Relaxed surfaces of OsTi2O6 (Pbcn)

Miller indices refer to the conventional cell with roughly a = 13.7 Å, b = 5.5 Å, c = 4.9 Å. A slab's termination, or an adsorbate's site, needn't be the most stable one. Unless it was free, the lattice is the bulk crystal's, which may come from another functional.

A (310) slab with O added as an adsorbate (97 O, 16 Os and 32 Ti atoms, net moment 1.7 μB), relaxed in RPBE with the first 108 atoms held:
145
Lattice="5.037 0 0 0 21.8632 0 0 0 28.0587" pbc="T T F"
O 2.048 2.427 5.965
O 0.471 13.359 5.965
O 2.283 9.671 6.225
O 0.236 20.602 6.225
O 0.294 5.985 6.267
O 2.224 16.917 6.267
O 2.945 7.026 6.918
O 4.712 10.685 6.922
O 4.61 17.957 6.918
O 2.843 21.617 6.922
Os 3.476 1.663 7.038
O 4.585 3.37 7.007
Ti 3.627 8.879 7.013
Os 4.08 12.595 7.038
O 2.97 14.301 7.007
Ti 3.929 19.811 7.013
Ti 3.919 5.217 7.142
Ti 3.636 16.149 7.142
O 0.257 1.027 7.624
O 2.262 11.959 7.624
O 2.143 4.651 7.724
Ti 1.308 6.51 7.738
O 0.48 8.347 7.676
O 0.376 15.582 7.724
Ti 1.21 17.442 7.738
O 2.038 19.278 7.676
Os 1.326 2.761 7.778
Os 1.192 13.693 7.778
Ti 1.194 10.112 7.879
Ti 1.325 21.043 7.879
O 4.665 5.714 8.738
O 2.914 9.313 8.662
O 2.891 16.645 8.738
O 4.641 20.245 8.662
O 2.907 2.033 8.83
O 4.649 12.965 8.83
O 0.436 3.051 9.709
O 2.059 6.722 9.673
O 2.082 13.982 9.709
O 0.46 17.654 9.673
O 0.363 10.35 9.755
O 2.156 21.281 9.755
Ti 3.636 9.558 10.41
Ti 3.92 20.489 10.41
Ti 3.92 2.229 10.46
Os 3.778 5.985 10.51
Ti 3.636 13.161 10.46
Os 3.778 16.917 10.51
O 4.674 0.474 10.621
O 2.955 4.165 10.623
O 4.577 7.839 10.588
O 2.882 11.406 10.621
O 4.601 15.097 10.623
O 2.978 18.771 10.588
O 2.155 1.742 11.365
O 0.46 5.309 11.397
O 2.082 8.982 11.362
O 0.363 12.673 11.365
O 2.059 16.24 11.397
O 0.436 19.914 11.362
Os 1.259 7.163 11.476
Ti 1.117 10.919 11.526
Os 1.259 18.094 11.476
Ti 1.401 21.85 11.526
Ti 1.401 3.59 11.576
Ti 1.117 14.522 11.576
O 4.674 2.798 12.231
O 2.881 13.729 12.231
O 2.978 6.425 12.313
O 4.601 10.097 12.277
O 4.577 17.357 12.313
O 2.955 21.029 12.277
O 0.46 0.148 13.246
O 2.059 11.08 13.246
O 2.156 3.776 13.328
O 0.436 7.408 13.282
O 0.363 14.708 13.328
O 2.082 18.34 13.282
Ti 3.92 2.984 13.983
Ti 3.92 6.587 14.033
Ti 3.636 13.915 13.983
Ti 3.636 17.518 14.033
Os 3.778 10.343 14.083
Os 3.778 21.274 14.083
O 2.978 1.265 14.162
O 4.674 4.832 14.194
O 2.955 8.523 14.196
O 4.577 12.197 14.162
O 2.882 15.764 14.194
O 4.601 19.455 14.196
O 0.436 2.408 14.935
O 2.155 6.099 14.938
O 2.082 13.34 14.935
O 0.363 17.031 14.938
Os 1.259 0.589 15.049
O 0.46 9.666 14.97
Os 1.259 11.52 15.049
O 2.059 20.598 14.97
Ti 1.401 4.345 15.099
Ti 1.401 7.948 15.149
Ti 1.117 15.276 15.099
Ti 1.117 18.879 15.149
O 2.955 3.523 15.85
O 4.674 7.156 15.804
O 4.601 14.455 15.85
O 2.881 18.087 15.804
O 2.978 10.783 15.886
O 4.577 21.715 15.886
O 2.137 15.477 16.733
O 2.147 0.842 16.82
O 0.489 4.532 16.805
O 0.389 11.781 16.822
O 2.151 8.207 16.873
O 0.396 19.119 16.9
Os 3.881 3.787 17.721
Ti 3.806 7.236 17.671
Ti 3.711 18.325 17.677
Ti 3.837 0.05 17.817
O 4.652 1.908 17.806
O 2.924 5.559 17.773
Ti 3.814 10.883 17.842
O 2.876 12.914 17.833
Os 3.71 14.738 17.788
O 4.605 9.186 17.915
O 4.786 16.479 17.938
O 2.998 20.081 17.875
Ti 1.412 1.338 18.41
Ti 1.169 12.265 18.408
O 2.049 3.176 18.533
Ti 1.43 8.616 18.514
O 0.448 14.143 18.546
Os 1.559 15.839 18.522
O 0.345 6.781 18.572
O 2.117 10.476 18.642
O 2.191 17.753 18.636
Ti 1.108 19.546 18.553
O 0.427 21.404 18.651
Os 1.056 4.882 18.775
O 2.82 0.578 19.289
O 2.778 7.806 19.29
O 4.744 11.562 19.287
O 4.796 18.763 19.338
O 4.488 4.103 19.515
O 2.999 15.099 19.589
O 1.784 5.26 20.285

A (310) slab with O added as an adsorbate (97 O, 16 Os and 32 Ti atoms, net moment 1.1 μB), relaxed in RPBE with the first 108 atoms held:
145
Lattice="5.037 0 0 0 21.8632 0 0 0 28.0587" pbc="T T F"
O 2.048 2.427 5.965
O 0.471 13.359 5.965
O 2.283 9.671 6.225
O 0.236 20.602 6.225
O 0.294 5.985 6.267
O 2.224 16.917 6.267
O 2.945 7.026 6.918
O 4.712 10.685 6.922
O 4.61 17.957 6.918
O 2.843 21.617 6.922
Os 3.476 1.663 7.038
O 4.585 3.37 7.007
Ti 3.627 8.879 7.013
Os 4.08 12.595 7.038
O 2.97 14.301 7.007
Ti 3.929 19.811 7.013
Ti 3.919 5.217 7.142
Ti 3.636 16.149 7.142
O 0.257 1.027 7.624
O 2.262 11.959 7.624
O 2.143 4.651 7.724
Ti 1.308 6.51 7.738
O 0.48 8.347 7.676
O 0.376 15.582 7.724
Ti 1.21 17.442 7.738
O 2.038 19.278 7.676
Os 1.326 2.761 7.778
Os 1.192 13.693 7.778
Ti 1.194 10.112 7.879
Ti 1.325 21.043 7.879
O 4.665 5.714 8.738
O 2.914 9.313 8.662
O 2.891 16.645 8.738
O 4.641 20.245 8.662
O 2.907 2.033 8.83
O 4.649 12.965 8.83
O 0.436 3.051 9.709
O 2.059 6.722 9.673
O 2.082 13.982 9.709
O 0.46 17.654 9.673
O 0.363 10.35 9.755
O 2.156 21.281 9.755
Ti 3.636 9.558 10.41
Ti 3.92 20.489 10.41
Ti 3.92 2.229 10.46
Os 3.778 5.985 10.51
Ti 3.636 13.161 10.46
Os 3.778 16.917 10.51
O 4.674 0.474 10.621
O 2.955 4.165 10.623
O 4.577 7.839 10.588
O 2.882 11.406 10.621
O 4.601 15.097 10.623
O 2.978 18.771 10.588
O 2.155 1.742 11.365
O 0.46 5.309 11.397
O 2.082 8.982 11.362
O 0.363 12.673 11.365
O 2.059 16.24 11.397
O 0.436 19.914 11.362
Os 1.259 7.163 11.476
Ti 1.117 10.919 11.526
Os 1.259 18.094 11.476
Ti 1.401 21.85 11.526
Ti 1.401 3.59 11.576
Ti 1.117 14.522 11.576
O 4.674 2.798 12.231
O 2.881 13.729 12.231
O 2.978 6.425 12.313
O 4.601 10.097 12.277
O 4.577 17.357 12.313
O 2.955 21.029 12.277
O 0.46 0.148 13.246
O 2.059 11.08 13.246
O 2.156 3.776 13.328
O 0.436 7.408 13.282
O 0.363 14.708 13.328
O 2.082 18.34 13.282
Ti 3.92 2.984 13.983
Ti 3.92 6.587 14.033
Ti 3.636 13.915 13.983
Ti 3.636 17.518 14.033
Os 3.778 10.343 14.083
Os 3.778 21.274 14.083
O 2.978 1.265 14.162
O 4.674 4.832 14.194
O 2.955 8.523 14.196
O 4.577 12.197 14.162
O 2.882 15.764 14.194
O 4.601 19.455 14.196
O 0.436 2.408 14.935
O 2.155 6.099 14.938
O 2.082 13.34 14.935
O 0.363 17.031 14.938
Os 1.259 0.589 15.049
O 0.46 9.666 14.97
Os 1.259 11.52 15.049
O 2.059 20.598 14.97
Ti 1.401 4.345 15.099
Ti 1.401 7.948 15.149
Ti 1.117 15.276 15.099
Ti 1.117 18.879 15.149
O 2.955 3.523 15.85
O 4.674 7.156 15.804
O 4.601 14.455 15.85
O 2.881 18.087 15.804
O 2.978 10.783 15.886
O 4.577 21.715 15.886
O 0.349 4.5 16.744
O 2.139 15.498 16.731
O 2.133 0.859 16.822
O 2.139 8.156 16.812
O 0.401 11.789 16.816
O 0.392 19.133 16.896
Ti 3.713 18.339 17.687
Ti 3.812 0.07 17.822
O 4.628 1.913 17.829
Os 3.77 3.786 17.756
Ti 3.612 7.548 17.755
O 2.873 12.974 17.798
Os 3.714 14.759 17.781
O 2.666 5.444 17.946
O 4.582 9.227 17.945
Ti 3.782 10.92 17.862
O 4.793 16.5 17.929
O 2.987 20.096 17.873
Ti 1.382 1.36 18.416
Ti 1.178 12.254 18.415
O 2.01 3.202 18.513
Os 0.831 4.953 18.543
O 0.444 14.185 18.535
Os 1.564 15.86 18.52
Ti 1.101 19.571 18.547
O 2.186 17.774 18.641
O 0.408 21.413 18.644
O 0.297 6.721 18.663
O 2.135 10.584 18.707
Ti 1.183 8.76 19.236
O 2.789 0.59 19.292
O 2.826 7.77 19.327
O 4.721 11.645 19.274
O 4.787 18.777 19.329
O 4.551 4.109 19.587
O 3.009 15.131 19.573
O 0.664 8.94 20.763

A (310) slab with O added as an adsorbate (97 O, 16 Os and 32 Ti atoms), relaxed in RPBE with the first 108 atoms held:
145
Lattice="5.037 0 0 0 21.8632 0 0 0 28.0587" pbc="T T F"
O 2.048 2.427 5.965
O 0.471 13.359 5.965
O 2.283 9.671 6.225
O 0.236 20.602 6.225
O 0.294 5.985 6.267
O 2.224 16.917 6.267
O 2.945 7.026 6.918
O 4.712 10.685 6.922
O 4.61 17.957 6.918
O 2.843 21.617 6.922
Os 3.476 1.663 7.038
O 4.585 3.37 7.007
Ti 3.627 8.879 7.013
Os 4.08 12.595 7.038
O 2.97 14.301 7.007
Ti 3.929 19.811 7.013
Ti 3.919 5.217 7.142
Ti 3.636 16.149 7.142
O 0.257 1.027 7.624
O 2.262 11.959 7.624
O 2.143 4.651 7.724
Ti 1.308 6.51 7.738
O 0.48 8.347 7.676
O 0.376 15.582 7.724
Ti 1.21 17.442 7.738
O 2.038 19.278 7.676
Os 1.326 2.761 7.778
Os 1.192 13.693 7.778
Ti 1.194 10.112 7.879
Ti 1.325 21.043 7.879
O 4.665 5.714 8.738
O 2.914 9.313 8.662
O 2.891 16.645 8.738
O 4.641 20.245 8.662
O 2.907 2.033 8.83
O 4.649 12.965 8.83
O 0.436 3.051 9.709
O 2.059 6.722 9.673
O 2.082 13.982 9.709
O 0.46 17.654 9.673
O 0.363 10.35 9.755
O 2.156 21.281 9.755
Ti 3.636 9.558 10.41
Ti 3.92 20.489 10.41
Ti 3.92 2.229 10.46
Os 3.778 5.985 10.51
Ti 3.636 13.161 10.46
Os 3.778 16.917 10.51
O 4.674 0.474 10.621
O 2.955 4.165 10.623
O 4.577 7.839 10.588
O 2.882 11.406 10.621
O 4.601 15.097 10.623
O 2.978 18.771 10.588
O 2.155 1.742 11.365
O 0.46 5.309 11.397
O 2.082 8.982 11.362
O 0.363 12.673 11.365
O 2.059 16.24 11.397
O 0.436 19.914 11.362
Os 1.259 7.163 11.476
Ti 1.117 10.919 11.526
Os 1.259 18.094 11.476
Ti 1.401 21.85 11.526
Ti 1.401 3.59 11.576
Ti 1.117 14.522 11.576
O 4.674 2.798 12.231
O 2.881 13.729 12.231
O 2.978 6.425 12.313
O 4.601 10.097 12.277
O 4.577 17.357 12.313
O 2.955 21.029 12.277
O 0.46 0.148 13.246
O 2.059 11.08 13.246
O 2.156 3.776 13.328
O 0.436 7.408 13.282
O 0.363 14.708 13.328
O 2.082 18.34 13.282
Ti 3.92 2.984 13.983
Ti 3.92 6.587 14.033
Ti 3.636 13.915 13.983
Ti 3.636 17.518 14.033
Os 3.778 10.343 14.083
Os 3.778 21.274 14.083
O 2.978 1.265 14.162
O 4.674 4.832 14.194
O 2.955 8.523 14.196
O 4.577 12.197 14.162
O 2.882 15.764 14.194
O 4.601 19.455 14.196
O 0.436 2.408 14.935
O 2.155 6.099 14.938
O 2.082 13.34 14.935
O 0.363 17.031 14.938
Os 1.259 0.589 15.049
O 0.46 9.666 14.97
Os 1.259 11.52 15.049
O 2.059 20.598 14.97
Ti 1.401 4.345 15.099
Ti 1.401 7.948 15.149
Ti 1.117 15.276 15.099
Ti 1.117 18.879 15.149
O 2.955 3.523 15.85
O 4.674 7.156 15.804
O 4.601 14.455 15.85
O 2.881 18.087 15.804
O 2.978 10.783 15.886
O 4.577 21.715 15.886
O 2.135 15.453 16.732
O 1.937 0.9 16.796
O 0.408 4.566 16.774
O 0.379 11.794 16.822
O 2.139 8.197 16.891
O 0.39 19.049 16.891
Ti 3.82 18.358 17.577
Ti 3.871 7.414 17.675
Ti 3.736 10.999 17.823
O 2.905 12.851 17.831
Os 3.722 14.734 17.775
Os 3.901 3.805 17.854
O 2.833 5.573 17.937
O 4.577 9.172 17.867
O 2.881 20.094 17.86
O 4.782 2.154 17.974
O 4.783 16.475 17.957
Ti 1.331 1.174 18.431
Ti 1.124 12.287 18.418
Os 1.048 4.932 18.549
Ti 1.433 8.626 18.546
O 0.454 14.129 18.542
Os 1.588 15.837 18.522
O 2.15 3.227 18.578
O 0.361 6.849 18.617
O 2.102 10.486 18.646
O 2.198 17.675 18.625
O 0.417 21.363 18.943
Ti 1.27 19.472 18.973
O 2.786 7.853 19.335
O 4.751 11.519 19.295
O 4.616 18.89 19.359
Ti 3.621 20.905 19.377
O 2.823 0.652 19.5
O 4.629 4.278 19.624
O 2.982 15.055 19.589
O 2.301 19.955 20.371

A (310) slab with Cl added as an adsorbate (1 Cl, 96 O, 16 Os and 32 Ti atoms, net moment 4.6 μB), relaxed in RPBE with the first 108 atoms held:
145
Lattice="5.037 0 0 0 21.8632 0 0 0 28.0587" pbc="T T F"
O 2.048 2.427 5.965
O 0.471 13.359 5.965
O 2.283 9.671 6.225
O 0.236 20.602 6.225
O 0.294 5.985 6.267
O 2.224 16.917 6.267
O 2.945 7.026 6.918
O 4.712 10.685 6.922
O 4.61 17.957 6.918
O 2.843 21.617 6.922
Os 3.476 1.663 7.038
O 4.585 3.37 7.007
Ti 3.627 8.879 7.013
Os 4.08 12.595 7.038
O 2.97 14.301 7.007
Ti 3.929 19.811 7.013
Ti 3.919 5.217 7.142
Ti 3.636 16.149 7.142
O 0.257 1.027 7.624
O 2.262 11.959 7.624
O 2.143 4.651 7.724
Ti 1.308 6.51 7.738
O 0.48 8.347 7.676
O 0.376 15.582 7.724
Ti 1.21 17.442 7.738
O 2.038 19.278 7.676
Os 1.326 2.761 7.778
Os 1.192 13.693 7.778
Ti 1.194 10.112 7.879
Ti 1.325 21.043 7.879
O 4.665 5.714 8.738
O 2.914 9.313 8.662
O 2.891 16.645 8.738
O 4.641 20.245 8.662
O 2.907 2.033 8.83
O 4.649 12.965 8.83
O 0.436 3.051 9.709
O 2.059 6.722 9.673
O 2.082 13.982 9.709
O 0.46 17.654 9.673
O 0.363 10.35 9.755
O 2.156 21.281 9.755
Ti 3.636 9.558 10.41
Ti 3.92 20.489 10.41
Ti 3.92 2.229 10.46
Os 3.778 5.985 10.51
Ti 3.636 13.161 10.46
Os 3.778 16.917 10.51
O 4.674 0.474 10.621
O 2.955 4.165 10.623
O 4.577 7.839 10.588
O 2.882 11.406 10.621
O 4.601 15.097 10.623
O 2.978 18.771 10.588
O 2.155 1.742 11.365
O 0.46 5.309 11.397
O 2.082 8.982 11.362
O 0.363 12.673 11.365
O 2.059 16.24 11.397
O 0.436 19.914 11.362
Os 1.259 7.163 11.476
Ti 1.117 10.919 11.526
Os 1.259 18.094 11.476
Ti 1.401 21.85 11.526
Ti 1.401 3.59 11.576
Ti 1.117 14.522 11.576
O 4.674 2.798 12.231
O 2.881 13.729 12.231
O 2.978 6.425 12.313
O 4.601 10.097 12.277
O 4.577 17.357 12.313
O 2.955 21.029 12.277
O 0.46 0.148 13.246
O 2.059 11.08 13.246
O 2.156 3.776 13.328
O 0.436 7.408 13.282
O 0.363 14.708 13.328
O 2.082 18.34 13.282
Ti 3.92 2.984 13.983
Ti 3.92 6.587 14.033
Ti 3.636 13.915 13.983
Ti 3.636 17.518 14.033
Os 3.778 10.343 14.083
Os 3.778 21.274 14.083
O 2.978 1.265 14.162
O 4.674 4.832 14.194
O 2.955 8.523 14.196
O 4.577 12.197 14.162
O 2.882 15.764 14.194
O 4.601 19.455 14.196
O 0.436 2.408 14.935
O 2.155 6.099 14.938
O 2.082 13.34 14.935
O 0.363 17.031 14.938
Os 1.259 0.589 15.049
O 0.46 9.666 14.97
Os 1.259 11.52 15.049
O 2.059 20.598 14.97
Ti 1.401 4.345 15.099
Ti 1.401 7.948 15.149
Ti 1.117 15.276 15.099
Ti 1.117 18.879 15.149
O 2.955 3.523 15.85
O 4.674 7.156 15.804
O 4.601 14.455 15.85
O 2.881 18.087 15.804
O 2.978 10.783 15.886
O 4.577 21.715 15.886
O 0.395 4.506 16.744
O 2.131 0.856 16.82
O 0.376 11.782 16.818
O 2.095 15.484 16.763
O 2.137 8.211 16.889
O 0.372 19.138 16.878
Ti 3.815 7.324 17.706
Os 3.676 14.745 17.745
Ti 3.77 18.187 17.728
Os 3.82 3.799 17.765
Ti 3.76 10.942 17.832
O 2.884 12.874 17.808
O 4.655 1.953 17.852
O 2.775 5.57 17.896
O 4.574 9.176 17.891
O 4.729 16.481 17.864
O 2.953 20.11 17.906
Ti 3.759 21.841 17.855
Ti 1.362 1.363 18.398
Ti 1.127 12.293 18.399
O 2.049 3.215 18.536
Os 0.962 4.938 18.531
Ti 1.41 8.646 18.526
O 0.439 14.133 18.508
Ti 1.11 19.567 18.506
O 2.165 17.727 18.584
O 0.404 21.405 18.641
O 0.337 6.863 18.652
O 2.098 10.489 18.651
Os 1.549 15.801 18.696
O 2.794 0.615 19.294
O 2.767 7.829 19.314
O 4.738 11.541 19.284
O 4.768 18.763 19.283
O 4.531 4.206 19.54
O 3.069 15.013 19.546
Cl 0.753 16.192 20.815

A (310) slab with Cl added as an adsorbate (1 Cl, 96 O, 16 Os and 32 Ti atoms, net moment 1.3 μB), relaxed in RPBE with the first 108 atoms held:
145
Lattice="5.037 0 0 0 21.8632 0 0 0 28.0587" pbc="T T F"
O 2.048 2.427 5.965
O 0.471 13.359 5.965
O 2.283 9.671 6.225
O 0.236 20.602 6.225
O 0.294 5.985 6.267
O 2.224 16.917 6.267
O 2.945 7.026 6.918
O 4.712 10.685 6.922
O 4.61 17.957 6.918
O 2.843 21.617 6.922
Os 3.476 1.663 7.038
O 4.585 3.37 7.007
Ti 3.627 8.879 7.013
Os 4.08 12.595 7.038
O 2.97 14.301 7.007
Ti 3.929 19.811 7.013
Ti 3.919 5.217 7.142
Ti 3.636 16.149 7.142
O 0.257 1.027 7.624
O 2.262 11.959 7.624
O 2.143 4.651 7.724
Ti 1.308 6.51 7.738
O 0.48 8.347 7.676
O 0.376 15.582 7.724
Ti 1.21 17.442 7.738
O 2.038 19.278 7.676
Os 1.326 2.761 7.778
Os 1.192 13.693 7.778
Ti 1.194 10.112 7.879
Ti 1.325 21.043 7.879
O 4.665 5.714 8.738
O 2.914 9.313 8.662
O 2.891 16.645 8.738
O 4.641 20.245 8.662
O 2.907 2.033 8.83
O 4.649 12.965 8.83
O 0.436 3.051 9.709
O 2.059 6.722 9.673
O 2.082 13.982 9.709
O 0.46 17.654 9.673
O 0.363 10.35 9.755
O 2.156 21.281 9.755
Ti 3.636 9.558 10.41
Ti 3.92 20.489 10.41
Ti 3.92 2.229 10.46
Os 3.778 5.985 10.51
Ti 3.636 13.161 10.46
Os 3.778 16.917 10.51
O 4.674 0.474 10.621
O 2.955 4.165 10.623
O 4.577 7.839 10.588
O 2.882 11.406 10.621
O 4.601 15.097 10.623
O 2.978 18.771 10.588
O 2.155 1.742 11.365
O 0.46 5.309 11.397
O 2.082 8.982 11.362
O 0.363 12.673 11.365
O 2.059 16.24 11.397
O 0.436 19.914 11.362
Os 1.259 7.163 11.476
Ti 1.117 10.919 11.526
Os 1.259 18.094 11.476
Ti 1.401 21.85 11.526
Ti 1.401 3.59 11.576
Ti 1.117 14.522 11.576
O 4.674 2.798 12.231
O 2.881 13.729 12.231
O 2.978 6.425 12.313
O 4.601 10.097 12.277
O 4.577 17.357 12.313
O 2.955 21.029 12.277
O 0.46 0.148 13.246
O 2.059 11.08 13.246
O 2.156 3.776 13.328
O 0.436 7.408 13.282
O 0.363 14.708 13.328
O 2.082 18.34 13.282
Ti 3.92 2.984 13.983
Ti 3.92 6.587 14.033
Ti 3.636 13.915 13.983
Ti 3.636 17.518 14.033
Os 3.778 10.343 14.083
Os 3.778 21.274 14.083
O 2.978 1.265 14.162
O 4.674 4.832 14.194
O 2.955 8.523 14.196
O 4.577 12.197 14.162
O 2.882 15.764 14.194
O 4.601 19.455 14.196
O 0.436 2.408 14.935
O 2.155 6.099 14.938
O 2.082 13.34 14.935
O 0.363 17.031 14.938
Os 1.259 0.589 15.049
O 0.46 9.666 14.97
Os 1.259 11.52 15.049
O 2.059 20.598 14.97
Ti 1.401 4.345 15.099
Ti 1.401 7.948 15.149
Ti 1.117 15.276 15.099
Ti 1.117 18.879 15.149
O 2.955 3.523 15.85
O 4.674 7.156 15.804
O 4.601 14.455 15.85
O 2.881 18.087 15.804
O 2.978 10.783 15.886
O 4.577 21.715 15.886
O 0.351 4.533 16.743
O 2.137 15.475 16.728
O 2.136 0.851 16.822
O 0.385 11.796 16.818
O 2.111 8.152 16.862
O 0.392 19.119 16.897
Ti 3.8 7.605 17.558
Ti 3.719 18.299 17.691
Ti 3.808 0.038 17.826
O 4.637 1.916 17.835
Os 3.804 3.791 17.778
O 4.61 9.215 17.827
Ti 3.71 11.013 17.814
O 2.891 12.873 17.811
Os 3.715 14.736 17.78
O 4.782 16.475 17.933
O 2.992 20.083 17.887
O 2.703 5.438 17.952
Ti 1.384 1.348 18.412
Ti 1.125 12.241 18.431
O 2.039 3.192 18.523
Os 0.899 4.938 18.535
O 0.452 14.137 18.546
Os 1.564 15.827 18.522
Ti 1.107 19.55 18.543
O 0.309 6.779 18.567
O 2.106 10.482 18.646
O 2.189 17.747 18.636
O 0.413 21.401 18.642
Ti 1.338 8.603 18.994
O 2.794 0.583 19.292
O 2.844 7.791 19.276
O 4.716 11.566 19.283
O 4.795 18.756 19.33
O 4.582 4.118 19.587
O 2.997 15.074 19.588
Cl 0.57 8.865 21.082

A (310) slab (96 O, 16 Os and 32 Ti atoms, net moment 4 μB), relaxed in RPBE with the first 108 atoms held:
144
Lattice="5.037 0 0 0 21.8632 0 0 0 28.0587" pbc="T T F"
O 2.048 2.427 5.965
O 0.471 13.359 5.965
O 2.283 9.671 6.225
O 0.236 20.602 6.225
O 0.294 5.985 6.267
O 2.224 16.917 6.267
O 2.945 7.026 6.918
O 4.712 10.685 6.922
O 4.61 17.957 6.918
O 2.843 21.617 6.922
Os 3.476 1.663 7.038
O 4.585 3.37 7.007
Ti 3.627 8.879 7.013
Os 4.08 12.595 7.038
O 2.97 14.301 7.007
Ti 3.929 19.811 7.013
Ti 3.919 5.217 7.142
Ti 3.636 16.149 7.142
O 0.257 1.027 7.624
O 2.262 11.959 7.624
O 2.143 4.651 7.724
Ti 1.308 6.51 7.738
O 0.48 8.347 7.676
O 0.376 15.582 7.724
Ti 1.21 17.442 7.738
O 2.038 19.278 7.676
Os 1.326 2.761 7.778
Os 1.192 13.693 7.778
Ti 1.194 10.112 7.879
Ti 1.325 21.043 7.879
O 4.665 5.714 8.738
O 2.914 9.313 8.662
O 2.891 16.645 8.738
O 4.641 20.245 8.662
O 2.907 2.033 8.83
O 4.649 12.965 8.83
O 0.436 3.051 9.709
O 2.059 6.722 9.673
O 2.082 13.982 9.709
O 0.46 17.654 9.673
O 0.363 10.35 9.755
O 2.156 21.281 9.755
Ti 3.636 9.558 10.41
Ti 3.92 20.489 10.41
Ti 3.92 2.229 10.46
Os 3.778 5.985 10.51
Ti 3.636 13.161 10.46
Os 3.778 16.917 10.51
O 4.674 0.474 10.621
O 2.955 4.165 10.623
O 4.577 7.839 10.588
O 2.882 11.406 10.621
O 4.601 15.097 10.623
O 2.978 18.771 10.588
O 2.155 1.742 11.365
O 0.46 5.309 11.397
O 2.082 8.982 11.362
O 0.363 12.673 11.365
O 2.059 16.24 11.397
O 0.436 19.914 11.362
Os 1.259 7.163 11.476
Ti 1.117 10.919 11.526
Os 1.259 18.094 11.476
Ti 1.401 21.85 11.526
Ti 1.401 3.59 11.576
Ti 1.117 14.522 11.576
O 4.674 2.798 12.231
O 2.881 13.729 12.231
O 2.978 6.425 12.313
O 4.601 10.097 12.277
O 4.577 17.357 12.313
O 2.955 21.029 12.277
O 0.46 0.148 13.246
O 2.059 11.08 13.246
O 2.156 3.776 13.328
O 0.436 7.408 13.282
O 0.363 14.708 13.328
O 2.082 18.34 13.282
Ti 3.92 2.984 13.983
Ti 3.92 6.587 14.033
Ti 3.636 13.915 13.983
Ti 3.636 17.518 14.033
Os 3.778 10.343 14.083
Os 3.778 21.274 14.083
O 2.978 1.265 14.162
O 4.674 4.832 14.194
O 2.955 8.523 14.196
O 4.577 12.197 14.162
O 2.882 15.764 14.194
O 4.601 19.455 14.196
O 0.436 2.408 14.935
O 2.155 6.099 14.938
O 2.082 13.34 14.935
O 0.363 17.031 14.938
Os 1.259 0.589 15.049
O 0.46 9.666 14.97
Os 1.259 11.52 15.049
O 2.059 20.598 14.97
Ti 1.401 4.345 15.099
Ti 1.401 7.948 15.149
Ti 1.117 15.276 15.099
Ti 1.117 18.879 15.149
O 2.955 3.523 15.85
O 4.674 7.156 15.804
O 4.601 14.455 15.85
O 2.881 18.087 15.804
O 2.978 10.783 15.886
O 4.577 21.715 15.886
O 0.395 4.507 16.744
O 2.123 15.441 16.744
O 2.138 0.863 16.82
O 0.38 11.795 16.82
O 2.138 8.211 16.889
O 0.381 19.141 16.89
Ti 3.823 7.342 17.708
Ti 3.728 18.277 17.699
Ti 3.791 0.029 17.838
O 4.645 1.937 17.849
Os 3.821 3.803 17.763
Ti 3.765 10.96 17.838
O 2.91 12.87 17.849
Os 3.733 14.736 17.763
O 2.779 5.569 17.904
O 4.58 9.176 17.891
O 4.776 16.502 17.903
O 2.978 20.105 17.888
Ti 1.382 1.374 18.4
Ti 1.136 12.308 18.4
O 2.05 3.218 18.535
Os 0.963 4.944 18.531
Ti 1.415 8.654 18.523
O 0.467 14.151 18.536
Os 1.554 15.877 18.53
Ti 1.1 19.583 18.527
O 2.109 10.489 18.649
O 0.409 21.421 18.649
O 0.342 6.863 18.653
O 2.178 17.795 18.653
O 2.793 0.604 19.294
O 2.77 7.834 19.314
O 4.763 11.538 19.294
O 4.787 18.766 19.317
O 4.541 4.199 19.542
O 3.013 15.132 19.542
